Relaxed structures from a DFT study of interstitial H in amorphous In-Ga-Zn oxide (In:Ga:Zn = 1:3:2)

They can include metastable forms and reference structures, such as a clean host or a free molecule. Learned potentials proposed many of the starting structures, and made any amorphous part.

A periodic cell (Ga36HIn12O96Zn24, charge -1), relaxed in r2SCAN:
169
Lattice="12.9295 0 0 0 12.9295 0 0 0 12.9295" pbc="T T T"
Ga 4.165 6.432 0.085
Ga 1.13 7.789 0.062
O 1.758 11.465 0.16
O 6.995 1.773 0.318
Ga 3.958 1.922 0.621
O 2.178 2.142 0.641
O 5.455 7.606 0.709
O 0.372 6.291 0.815
O 4.657 10.443 0.795
O 4.256 0.126 0.921
In 8.489 3.296 0.866
O 5.846 5.106 0.867
Ga 7.129 6.49 1.191
O 3.204 5.469 1.347
In 11.297 6.232 1.289
Ga 10.976 9.846 1.454
O 1.503 8.775 1.62
O 0.259 0.708 1.698
O 10.292 12.59 1.666
Ga 1.318 10.63 1.76
O 7.148 12.267 1.75
O 4.989 2.691 1.961
O 8.4 5.056 1.997
Ga 6.619 1.249 2.077
Zn 1.422 5.221 2.123
O 10.751 8.064 2.099
O 12.407 10.868 2.074
Ga 4.605 4.601 2.238
O 9.269 10.086 2.177
Ga 1.314 2.091 2.269
O 7.413 7.755 2.543
In 5.016 11.703 2.52
Ga 8.811 11.816 2.477
O 8.235 2.036 2.6
Ga 11.896 12.758 2.633
O 0.519 3.635 2.717
O 2.658 11.406 2.836
O 11.143 5.218 3.097
Ga 9.058 8.387 3.095
Ga 2.13 8.034 3.25
O 5.479 5.709 3.431
H 3.525 3.959 3.462
Zn 5.65 7.696 3.453
O 3.888 8.369 3.512
O 5.552 0.684 3.553
Ga 9.204 5.03 3.647
O 11.161 1.334 3.713
O 2.331 1.417 3.715
Zn 4.079 2.277 3.816
Zn 11.832 3.412 3.793
O 1.472 6.399 3.8
Ga 1.897 12.578 4.038
Ga 9.307 1.541 4.055
O 5.431 10.661 4.239
O 9.056 12.482 4.159
O 9.442 6.822 4.27
O 0.041 12.506 4.261
O 1.545 9.371 4.385
O 9.818 3.474 4.529
Zn 11.427 6.493 4.583
O 8.927 9.42 4.699
In 3.565 9.951 4.946
In 5.785 4.718 5.131
Zn 6.977 9.88 5.135
O 7.857 4.937 5.238
Zn 6.231 1.172 5.343
O 6.422 7.992 5.31
Ga 12.099 0.792 5.436
O 8.072 1.717 5.48
O 5.024 2.829 5.492
O 2.762 11.938 5.547
O 12.433 2.676 5.622
Ga 1.41 5.78 5.559
Zn 7.982 6.915 5.614
O 12.534 5.325 5.753
O 11.62 8.046 5.783
Zn 0.402 9.001 5.799
Ga 9.411 11.767 5.853
Ga 8.524 3.376 6.143
Ga 9.984 8.867 6.113
O 2.347 4.342 6.175
O 10.58 0.222 6.317
O 7.673 11.27 6.335
O 3.798 8.934 6.725
O 0.559 0.58 6.802
In 1.322 2.584 6.782
O 5.128 5.616 6.843
O 1.219 7.248 6.78
Zn 5.189 7.64 6.823
O 10.426 10.499 6.789
Ga 11.614 3.944 6.854
Ga 1.524 11.938 6.928
O 8.968 7.713 7.109
O 0.495 10.448 7.082
O 5.909 0.595 7.202
Zn 4.003 3.864 7.175
O 9.993 3.008 7.293
O 10.688 5.434 7.524
In 12.221 6.785 7.634
Zn 4.018 0.457 7.726
O 7.399 3.635 7.683
O 3.053 2.161 7.847
Ga 7.007 12.108 7.798
Zn 9.939 1.181 7.862
Zn 2.488 8.227 7.925
O 0.003 3.504 8.171
O 2.726 12.058 8.315
Zn 6.371 5.269 8.41
O 6.278 7.663 8.427
In 11.824 10.476 8.419
Zn 6.377 2.175 8.516
O 8.538 12.811 8.527
Zn 9.345 4.524 8.572
Ga 8.124 7.617 8.72
O 11.945 8.444 8.849
O 5.949 11.117 8.946
O 4.844 4.062 9.044
O 3.327 6.959 9.289
O 8.095 5.859 9.363
O 4.753 0.913 9.587
O 10.726 0.907 9.621
Zn 6.219 9.254 9.617
O 2.294 9.353 9.569
O 12.802 6.046 9.703
Ga 0.419 4.302 9.8
Ga 2.061 11.164 9.803
Ga 3.694 5.289 9.888
O 8.15 8.975 9.924
O 0.255 11.537 9.854
O 10.544 10.883 9.977
Ga 9.529 12.389 10.043
In 3.179 2.216 10.115
O 2.251 4.123 10.061
O 7.207 1.865 10.213
Ga 5.021 12.099 10.17
In 12.672 0.851 10.262
O 10.001 3.991 10.337
Ga 12.076 7.605 10.513
Ga 3.349 8.274 10.615
O 1.706 0.944 10.853
Zn 8.764 2.581 10.891
O 12.672 3.063 11.026
O 3.473 11.526 10.979
O 10.36 7.329 11.075
O 4.971 9.03 11.072
O 4.607 5.542 11.447
In 9.031 5.712 11.369
Zn 11.937 10.92 11.473
Ga 6.192 1.363 11.629
O 0.102 8.581 11.725
O 5.926 12.48 11.708
O 8.909 12.637 11.728
Ga 11.128 3.555 11.792
In 9.045 8.883 11.815
O 4.64 2.476 11.874
O 7.768 4.093 11.956
Zn 5.86 4.214 12.042
O 12.144 12.833 12.072
O 2.805 7.541 12.234
O 9.987 2.292 12.575
O 7.367 9.892 12.599
O 10.681 9.963 12.607
O 8.194 7.062 12.709
Zn 7.468 11.791 12.694
Zn 1.048 0.43 12.815
Zn 10.402 0.364 12.809
O 10.549 4.933 12.849
Ga 5.693 9.203 12.802
Ga 3.581 11.64 12.827

A periodic cell (Ga36HIn12O96Zn24, charge -1), relaxed in HSE06:
169
Lattice="12.9295 0 0 0 12.9295 0 0 0 12.9295" pbc="T T T"
Ga 4.166 6.445 0.094
Ga 1.137 7.754 0.089
O 1.762 11.468 0.162
O 6.971 1.773 0.318
Ga 3.958 1.914 0.625
O 2.18 2.112 0.646
O 5.471 7.607 0.69
O 4.666 10.448 0.792
O 4.27 0.118 0.914
In 8.439 3.292 0.882
O 5.877 5.106 0.884
O 0.401 6.274 0.876
Ga 7.145 6.498 1.175
In 11.333 6.216 1.318
O 3.229 5.47 1.352
Ga 10.975 9.829 1.435
O 1.507 8.768 1.631
O 0.242 0.71 1.693
Ga 1.313 10.621 1.75
O 7.163 12.254 1.745
O 10.293 12.592 1.668
O 4.978 2.693 1.958
O 8.431 5.05 1.984
Ga 6.623 1.215 2.071
O 10.743 8.05 2.074
O 12.403 10.855 2.055
Ga 4.623 4.598 2.235
Zn 1.46 5.201 2.167
O 9.287 10.083 2.186
Ga 1.314 2.072 2.269
O 7.423 7.74 2.539
In 5.008 11.693 2.52
Ga 8.822 11.808 2.478
O 8.229 2.016 2.591
Ga 11.896 12.75 2.63
O 0.531 3.614 2.723
O 2.646 11.402 2.821
O 11.149 5.211 3.109
Ga 9.065 8.379 3.088
Ga 2.139 8.037 3.261
O 5.478 5.686 3.45
O 5.555 0.668 3.536
H 3.511 3.964 3.458
Zn 5.652 7.668 3.463
O 3.895 8.374 3.512
Ga 9.211 5.025 3.641
O 11.159 1.325 3.718
O 2.333 1.392 3.702
Zn 4.071 2.276 3.808
Zn 11.84 3.402 3.796
O 1.509 6.398 3.825
Ga 9.307 1.536 4.046
Ga 1.893 12.56 4.036
O 5.419 10.666 4.238
O 0.037 12.501 4.248
O 9.062 12.473 4.159
O 9.448 6.812 4.263
O 1.558 9.359 4.403
O 9.808 3.466 4.511
Zn 11.418 6.483 4.609
O 8.928 9.4 4.696
In 3.573 9.935 4.955
In 5.796 4.695 5.135
Zn 6.979 9.886 5.129
O 7.859 4.932 5.231
Zn 6.231 1.175 5.335
O 6.428 7.996 5.304
Ga 12.105 0.791 5.426
O 8.076 1.718 5.469
O 5.027 2.821 5.478
O 2.751 11.908 5.538
O 12.434 2.674 5.63
Ga 1.41 5.785 5.577
Zn 7.99 6.918 5.605
O 12.539 5.323 5.757
O 11.616 8.046 5.796
Zn 0.398 9.008 5.809
Ga 9.421 11.767 5.853
Ga 8.532 3.375 6.129
Ga 9.981 8.867 6.117
O 2.334 4.34 6.189
O 10.593 0.215 6.314
O 7.687 11.27 6.341
O 3.793 8.911 6.722
O 0.585 0.586 6.765
In 1.32 2.586 6.788
O 5.142 5.605 6.826
O 1.21 7.245 6.797
Zn 5.201 7.631 6.815
O 10.428 10.495 6.788
Ga 11.625 3.948 6.859
Ga 1.526 11.937 6.924
O 8.964 7.716 7.111
O 0.478 10.465 7.084
O 5.911 0.587 7.202
Zn 3.991 3.884 7.189
O 9.997 3.024 7.28
O 10.71 5.439 7.529
In 12.224 6.794 7.646
Zn 4.015 0.471 7.742
O 7.404 3.624 7.667
Zn 9.955 1.19 7.845
Ga 7.009 12.102 7.797
O 3.045 2.17 7.856
Zn 2.493 8.223 7.943
O 0.01 3.499 8.171
O 2.719 12.059 8.313
Zn 6.368 5.25 8.409
O 6.279 7.67 8.421
In 11.823 10.469 8.424
Zn 6.438 2.135 8.494
O 8.517 12.847 8.531
Zn 9.359 4.54 8.571
Ga 8.119 7.617 8.722
O 11.976 8.449 8.858
O 5.943 11.128 8.944
O 4.819 4.101 9.047
O 3.309 6.966 9.323
O 8.089 5.859 9.355
O 4.739 0.913 9.599
O 10.745 0.907 9.597
Zn 6.207 9.256 9.608
O 2.291 9.365 9.585
O 12.788 6.033 9.697
Ga 0.418 4.298 9.801
Ga 2.05 11.173 9.804
Ga 3.678 5.297 9.915
O 8.134 8.982 9.913
O 0.245 11.544 9.858
O 10.529 10.911 9.95
Ga 9.528 12.422 10.03
In 3.171 2.22 10.112
O 2.245 4.12 10.077
O 7.191 1.895 10.231
Ga 5.01 12.1 10.17
In 12.665 0.866 10.268
O 9.979 3.992 10.344
Ga 12.058 7.584 10.515
Ga 3.338 8.288 10.633
O 1.69 0.966 10.835
Zn 8.739 2.609 10.93
O 12.648 3.071 11.017
O 10.309 7.349 10.974
O 3.464 11.538 10.982
O 4.963 9.04 11.073
In 9.034 5.722 11.363
O 4.594 5.54 11.469
Zn 11.876 10.974 11.464
Ga 6.168 1.362 11.623
O 5.935 12.482 11.691
O 8.922 12.664 11.72
Ga 11.12 3.586 11.792
O 0.078 8.491 11.763
In 9.034 8.879 11.79
O 4.627 2.473 11.878
O 7.768 4.116 11.978
Zn 5.851 4.218 12.059
O 12.126 12.866 12.068
O 2.811 7.553 12.253
O 9.981 2.347 12.614
O 7.371 9.893 12.586
O 10.669 9.947 12.59
O 8.199 7.069 12.691
Zn 7.478 11.793 12.675
Zn 1.042 0.428 12.815
Zn 10.391 0.413 12.826
O 10.619 5.026 12.783
Ga 5.699 9.209 12.794
Ga 3.58 11.636 12.83

A periodic cell (Ga36HIn12O96Zn24, charge +1), relaxed in r2SCAN:
169
Lattice="12.9295 0 0 0 12.9295 0 0 0 12.9295" pbc="T T T"
Ga 1.049 7.844 0.026
Ga 4.041 6.623 0.063
O 1.801 11.435 0.145
O 2.066 2.046 0.517
O 6.835 1.956 0.486
Ga 3.87 1.983 0.643
O 0.325 6.307 0.738
O 5.464 7.588 0.723
O 4.705 10.494 0.802
In 8.529 3.379 0.851
O 4.235 0.191 0.968
O 6.032 5.03 0.97
Ga 7.196 6.503 1.197
In 11.256 6.186 1.281
O 3.185 5.67 1.394
Ga 11.013 9.78 1.461
O 1.496 8.761 1.599
Ga 1.33 10.62 1.739
O 7.271 12.211 1.72
O 10.352 12.545 1.668
O 0.378 0.544 1.799
O 8.502 5.096 2.026
Ga 6.931 1.11 2.103
O 4.285 2.993 2.144
Ga 4.637 4.787 2.131
Zn 1.361 5.25 2.053
O 10.769 8.009 2.12
O 12.429 10.804 2.097
Ga 1.323 2.058 2.213
O 9.294 10.009 2.17
Ga 8.915 11.736 2.498
In 5.112 11.756 2.467
O 8.453 2.022 2.552
O 7.392 7.698 2.604
O 0.573 3.621 2.665
Ga 11.92 12.693 2.673
O 2.666 11.368 2.862
O 11.2 5.193 3.108
Ga 9.068 8.338 3.115
Ga 2.134 7.99 3.199
O 5.683 0.75 3.445
Zn 5.624 7.624 3.506
O 3.889 8.385 3.478
O 5.135 5.66 3.631
O 11.249 1.333 3.713
O 2.297 1.415 3.716
Ga 9.27 5.001 3.686
Zn 4.102 2.048 3.844
Zn 11.908 3.413 3.793
O 1.48 6.368 3.767
Ga 1.831 12.584 3.998
Ga 9.416 1.54 4.079
O 5.465 10.725 4.215
O 9.128 12.463 4.155
O 9.466 6.794 4.293
O 0.007 12.41 4.329
O 1.557 9.307 4.37
O 9.876 3.473 4.598
Zn 11.46 6.514 4.556
O 8.914 9.384 4.698
In 3.526 10.097 4.704
Zn 6.99 9.871 5.122
In 5.806 4.61 5.208
O 7.853 4.913 5.238
Zn 6.279 1.176 5.349
O 6.404 7.982 5.328
O 8.114 1.701 5.434
O 4.984 2.744 5.404
Ga 12.125 0.786 5.457
Ga 1.413 5.76 5.527
O 2.753 11.956 5.501
O 12.453 2.681 5.626
Zn 7.991 6.902 5.609
O 12.551 5.33 5.728
Zn 0.33 9.083 5.731
O 11.616 8.062 5.768
H 3.145 8.039 5.931
Ga 9.441 11.786 5.87
O 2.384 4.341 6.125
Ga 9.973 8.873 6.127
Ga 8.522 3.348 6.161
O 10.577 0.272 6.327
O 7.71 11.244 6.335
O 3.63 8.668 6.49
O 1.253 7.247 6.75
O 0.583 0.589 6.806
In 1.335 2.598 6.786
Ga 11.61 3.951 6.819
O 10.469 10.508 6.767
O 5.177 5.572 6.913
Zn 5.272 7.568 6.878
Ga 1.546 11.947 6.913
O 8.947 7.719 7.113
O 0.543 10.437 7.08
O 5.912 0.524 7.158
O 9.965 3.055 7.35
Zn 3.94 3.965 7.292
O 10.7 5.472 7.449
O 7.247 3.478 7.59
In 12.242 6.798 7.591
Zn 4.029 0.514 7.71
Ga 7.034 12.078 7.79
Zn 9.951 1.212 7.887
O 3.073 2.222 7.851
O 0.001 3.536 8.15
Zn 2.294 8.242 8.051
O 2.78 12.078 8.265
In 11.854 10.495 8.412
Zn 6.397 5.064 8.468
O 6.246 7.863 8.455
O 8.534 12.842 8.535
Zn 6.422 2.007 8.553
Zn 9.456 4.614 8.589
Ga 8.067 7.631 8.706
O 11.987 8.458 8.811
O 5.996 11.169 9.011
O 4.773 4.127 9.159
O 8.055 5.834 9.296
O 3.306 7.038 9.328
O 2.355 9.488 9.532
O 10.722 0.939 9.648
O 4.789 0.98 9.562
O 12.803 6.065 9.664
Zn 6.289 9.351 9.727
Ga 0.401 4.316 9.79
Ga 2.091 11.322 9.812
O 0.264 11.571 9.828
Ga 3.642 5.373 9.973
O 8.197 8.947 9.951
O 10.568 10.892 9.973
Ga 9.551 12.398 10.039
In 3.196 2.281 10.117
O 2.224 4.173 10.094
Ga 5.076 12.195 10.2
In 12.684 0.866 10.252
O 7.201 1.858 10.3
O 10.009 4.006 10.338
Ga 12.07 7.614 10.473
Ga 3.37 8.408 10.603
O 1.752 0.897 10.716
Zn 8.796 2.564 10.869
O 12.673 3.062 11.015
O 3.526 11.588 10.983
O 10.379 7.294 11.072
O 4.995 9.067 11.129
In 9.021 5.708 11.349
Zn 11.973 10.893 11.466
O 4.54 5.591 11.555
Ga 6.188 1.44 11.745
O 0.071 8.652 11.662
O 8.937 12.647 11.731
Ga 11.131 3.531 11.793
In 9.096 8.873 11.822
O 5.933 12.552 11.784
O 4.617 2.53 11.929
O 7.752 4.104 11.929
Zn 5.851 4.297 12.069
O 12.179 12.83 12.073
O 2.739 7.682 12.195
O 9.972 2.27 12.558
O 7.397 9.867 12.607
O 10.702 9.96 12.621
Zn 7.514 11.749 12.621
O 8.233 7.064 12.717
Zn 1.047 0.375 12.813
Zn 10.435 0.352 12.82
Ga 5.723 9.209 12.848
Ga 3.618 11.692 12.832
O 10.496 4.873 12.868

A periodic cell (Ga36HIn12O96Zn24, charge +1), relaxed in HSE06:
169
Lattice="12.9295 0 0 0 12.9295 0 0 0 12.9295" pbc="T T T"
Ga 4.056 6.625 0.085
Ga 1.064 7.796 0.061
O 1.799 11.435 0.157
O 6.826 1.94 0.475
O 2.076 2.026 0.529
Ga 3.875 1.968 0.642
O 5.49 7.592 0.702
O 0.363 6.275 0.806
O 4.716 10.492 0.792
In 8.472 3.374 0.868
O 4.247 0.176 0.961
O 6.066 5.032 0.983
Ga 7.215 6.518 1.177
In 11.299 6.168 1.319
O 3.225 5.659 1.414
Ga 11.009 9.764 1.435
O 1.494 8.745 1.62
Ga 1.321 10.601 1.736
O 7.285 12.198 1.712
O 10.349 12.555 1.667
O 0.346 0.558 1.78
O 8.546 5.093 2.002
Ga 6.925 1.086 2.09
O 4.313 2.983 2.126
Ga 4.673 4.774 2.138
Zn 1.407 5.223 2.098
O 10.759 7.998 2.09
O 12.419 10.793 2.075
Ga 1.322 2.037 2.213
O 9.314 10.01 2.18
O 8.432 2.01 2.547
In 5.13 11.736 2.453
Ga 8.926 11.732 2.497
O 7.408 7.684 2.6
O 0.592 3.597 2.686
Ga 11.917 12.688 2.666
O 2.646 11.345 2.861
O 11.209 5.184 3.127
Ga 9.078 8.332 3.108
Ga 2.147 7.982 3.217
O 5.688 0.718 3.429
Zn 5.631 7.596 3.518
O 3.899 8.382 3.476
O 5.167 5.629 3.642
O 11.242 1.326 3.72
O 2.311 1.378 3.69
Ga 9.273 4.997 3.676
Zn 4.114 2.021 3.813
Zn 11.914 3.403 3.801
O 1.53 6.354 3.796
Ga 1.832 12.562 4.001
Ga 9.411 1.538 4.068
O 5.459 10.72 4.202
O 9.133 12.454 4.154
O 9.473 6.785 4.284
O 0.005 12.412 4.31
O 1.575 9.279 4.401
O 9.86 3.465 4.577
Zn 11.445 6.498 4.596
O 8.916 9.366 4.697
In 3.532 10.086 4.696
Zn 6.994 9.876 5.121
In 5.811 4.583 5.225
O 7.85 4.91 5.226
Zn 6.286 1.176 5.346
O 6.411 7.986 5.324
Ga 12.126 0.785 5.447
O 8.123 1.696 5.432
O 4.998 2.726 5.361
Ga 1.414 5.761 5.549
O 2.747 11.925 5.498
O 12.446 2.679 5.64
Zn 7.998 6.903 5.599
O 12.559 5.326 5.737
Zn 0.321 9.099 5.744
O 11.615 8.063 5.786
H 3.108 8.06 5.949
Ga 9.448 11.785 5.87
Ga 8.522 3.35 6.146
O 2.367 4.335 6.15
Ga 9.97 8.871 6.132
O 10.591 0.26 6.329
O 7.718 11.252 6.339
O 3.624 8.666 6.496
O 0.612 0.596 6.762
In 1.331 2.597 6.796
Ga 11.62 3.955 6.832
O 1.255 7.238 6.772
O 10.462 10.503 6.773
O 5.168 5.567 6.895
Zn 5.269 7.561 6.858
Ga 1.549 11.947 6.912
O 8.943 7.719 7.113
O 0.515 10.466 7.08
O 5.906 0.523 7.162
O 9.958 3.08 7.34
Zn 3.909 4.002 7.329
O 10.73 5.482 7.458
O 7.223 3.479 7.552
In 12.253 6.811 7.607
Zn 4.023 0.525 7.726
Ga 7.029 12.081 7.788
Zn 9.955 1.228 7.864
O 3.064 2.231 7.866
Zn 2.309 8.225 8.076
O 0.006 3.525 8.156
O 2.765 12.083 8.274
O 6.242 7.852 8.437
In 11.847 10.489 8.422
Zn 6.448 1.997 8.541
Zn 6.395 5.064 8.457
O 8.507 12.882 8.538
Zn 9.474 4.644 8.593
Ga 8.061 7.634 8.706
O 12.036 8.467 8.825
O 5.977 11.18 8.998
O 4.763 4.162 9.165
O 8.05 5.839 9.289
O 3.288 7.036 9.373
O 10.741 0.94 9.614
O 4.776 0.981 9.576
O 2.348 9.486 9.554
O 12.794 6.051 9.662
Zn 6.259 9.349 9.692
Ga 0.405 4.311 9.792
Ga 2.074 11.316 9.815
O 0.251 11.574 9.84
O 8.167 8.97 9.927
O 10.543 10.924 9.947
Ga 3.634 5.374 10.009
Ga 9.545 12.438 10.023
In 3.183 2.274 10.119
O 2.224 4.166 10.107
Ga 5.058 12.191 10.198
In 12.675 0.886 10.256
O 7.182 1.903 10.307
O 9.991 4.012 10.342
Ga 12.058 7.592 10.477
Ga 3.357 8.412 10.633
O 1.729 0.92 10.712
Zn 8.768 2.604 10.907
O 10.316 7.325 10.936
O 12.652 3.072 11.009
O 3.509 11.6 10.99
O 4.987 9.077 11.123
In 9.033 5.724 11.347
Zn 11.899 10.965 11.458
O 4.533 5.585 11.583
Ga 6.168 1.435 11.729
O 0.05 8.547 11.714
O 8.947 12.687 11.719
Ga 11.125 3.571 11.791
In 9.083 8.876 11.779
O 5.945 12.55 11.759
O 4.609 2.524 11.93
O 7.758 4.132 11.95
Zn 5.848 4.295 12.082
O 12.153 12.873 12.067
O 2.756 7.686 12.231
O 9.966 2.337 12.596
O 7.406 9.875 12.59
O 10.689 9.944 12.597
Zn 7.53 11.757 12.598
O 8.238 7.08 12.692
Zn 1.036 0.37 12.813
Zn 10.419 0.412 12.838
O 10.578 4.986 12.792
Ga 5.736 9.215 12.829
Ga 3.61 11.681 12.838

A periodic cell (Ga36HIn12O96Zn24, charge +1), relaxed in r2SCAN:
169
Lattice="12.9295 0 0 0 12.9295 0 0 0 12.9295" pbc="T T T"
Ga 4.048 6.623 0.03
Ga 1.026 7.776 0.091
O 1.765 11.455 0.096
O 6.788 1.893 0.461
O 2.083 2.068 0.548
Ga 3.887 1.953 0.644
O 5.502 7.554 0.663
O 4.659 10.452 0.78
In 8.382 3.351 0.884
O 0.35 6.296 0.935
O 4.23 0.159 0.964
O 6.184 4.958 1.039
Ga 7.237 6.542 1.123
O 3.25 5.582 1.332
In 11.215 6.13 1.352
Ga 10.98 9.755 1.419
O 1.49 8.78 1.611
O 0.313 0.568 1.737
Ga 1.29 10.653 1.687
O 7.239 12.16 1.722
O 10.307 12.566 1.66
Zn 1.455 5.061 1.871
O 8.745 5.133 1.911
O 12.39 10.803 2.045
Ga 6.848 1.034 2.092
O 4.35 2.946 2.145
Ga 4.713 4.731 2.101
O 10.754 7.996 2.108
Ga 1.333 1.992 2.238
O 9.281 9.997 2.166
In 4.975 11.658 2.52
Ga 8.889 11.722 2.495
O 8.338 2.01 2.578
O 7.412 7.627 2.607
Ga 11.89 12.694 2.646
O 0.651 3.591 2.709
O 2.626 11.362 2.808
Ga 9.077 8.326 3.118
O 11.253 5.167 3.178
Ga 2.25 8.13 3.174
O 3.993 8.502 3.396
O 5.627 0.673 3.454
Zn 5.655 7.61 3.514
O 2.291 1.34 3.729
O 11.225 1.342 3.7
Ga 9.281 4.987 3.668
O 4.899 5.655 3.662
Zn 4.089 1.989 3.842
Zn 11.932 3.39 3.788
H 3.073 6.044 3.871
O 2.114 6.306 3.911
Ga 1.833 12.495 4.027
Ga 9.381 1.53 4.066
O 9.128 12.453 4.15
O 9.475 6.772 4.297
O 5.451 10.736 4.291
O 12.917 12.408 4.292
O 1.602 9.272 4.429
O 9.836 3.455 4.585
Zn 11.42 6.482 4.662
O 8.909 9.364 4.698
In 3.613 9.954 4.992
O 7.802 4.907 5.136
Zn 6.986 9.863 5.135
In 5.755 4.605 5.205
Zn 6.266 1.144 5.341
O 6.412 7.958 5.321
Ga 12.115 0.776 5.438
O 4.981 2.718 5.377
O 8.103 1.675 5.453
O 2.745 11.895 5.523
O 12.459 2.678 5.612
Zn 7.989 6.883 5.614
O 12.66 5.343 5.679
Ga 1.513 5.785 5.706
O 11.625 8.07 5.8
Zn 0.373 9.057 5.795
Ga 9.427 11.798 5.878
Ga 8.487 3.355 6.13
Ga 9.974 8.88 6.133
O 2.429 4.303 6.174
O 10.575 0.276 6.329
O 7.701 11.251 6.338
O 3.827 8.918 6.747
O 0.586 0.587 6.775
In 1.352 2.572 6.786
Ga 11.636 3.947 6.79
O 1.262 7.27 6.82
O 10.441 10.515 6.782
O 5.103 5.584 6.87
Zn 5.19 7.597 6.853
Ga 1.541 11.941 6.931
O 8.955 7.708 7.106
O 0.497 10.467 7.087
O 5.897 0.543 7.177
O 9.953 3.081 7.317
Zn 3.975 3.933 7.342
O 10.739 5.486 7.353
O 7.194 3.553 7.52
In 12.258 6.827 7.636
Zn 4.03 0.493 7.75
Ga 7.002 12.072 7.791
Zn 9.915 1.238 7.865
O 3.074 2.202 7.892
Zn 2.471 8.333 7.958
O 0.016 3.539 8.129
O 2.732 12.104 8.311
Zn 6.381 5.22 8.43
In 11.82 10.507 8.433
Zn 6.429 2.071 8.525
Zn 9.504 4.639 8.548
O 6.257 7.614 8.458
O 8.484 12.879 8.532
Ga 8.113 7.618 8.721
O 12.022 8.487 8.84
O 5.942 11.122 8.966
O 4.825 4.154 9.164
O 8.119 5.818 9.286
O 3.269 7.027 9.355
O 4.785 0.959 9.608
O 10.69 0.962 9.625
Zn 6.152 9.237 9.593
O 2.243 9.473 9.575
O 12.74 6.034 9.675
Ga 0.414 4.31 9.777
Ga 2.038 11.305 9.838
O 8.084 9.028 9.862
O 0.208 11.595 9.853
Ga 3.663 5.369 9.966
O 10.488 10.921 9.969
Ga 9.498 12.449 10.036
In 3.177 2.252 10.144
O 2.237 4.167 10.094
In 12.652 0.892 10.236
Ga 5.054 12.14 10.184
O 7.18 1.913 10.284
O 10.011 3.975 10.297
Ga 12.019 7.596 10.483
Ga 3.275 8.398 10.614
O 1.717 0.896 10.761
O 10.23 7.391 10.77
Zn 8.778 2.597 10.88
O 12.678 3.045 10.985
O 3.502 11.567 10.979
O 4.939 9.027 11.091
In 9.069 5.724 11.311
Zn 11.849 11.014 11.473
O 4.561 5.564 11.562
Ga 6.149 1.405 11.686
In 9.05 8.929 11.702
O 8.903 12.723 11.737
Ga 11.143 3.567 11.757
O 12.907 8.509 11.772
O 5.929 12.517 11.753
O 4.606 2.53 11.927
O 7.774 4.134 11.934
Zn 5.874 4.284 12.047
O 12.115 12.906 12.07
O 2.707 7.653 12.228
O 9.966 2.388 12.622
O 10.753 5.121 12.608
O 7.376 9.872 12.586
O 10.655 9.966 12.583
Zn 7.509 11.757 12.635
O 8.273 7.097 12.662
Zn 1.029 0.412 12.773
Zn 10.389 0.451 12.845
Ga 5.702 9.211 12.793
Ga 3.596 11.681 12.82
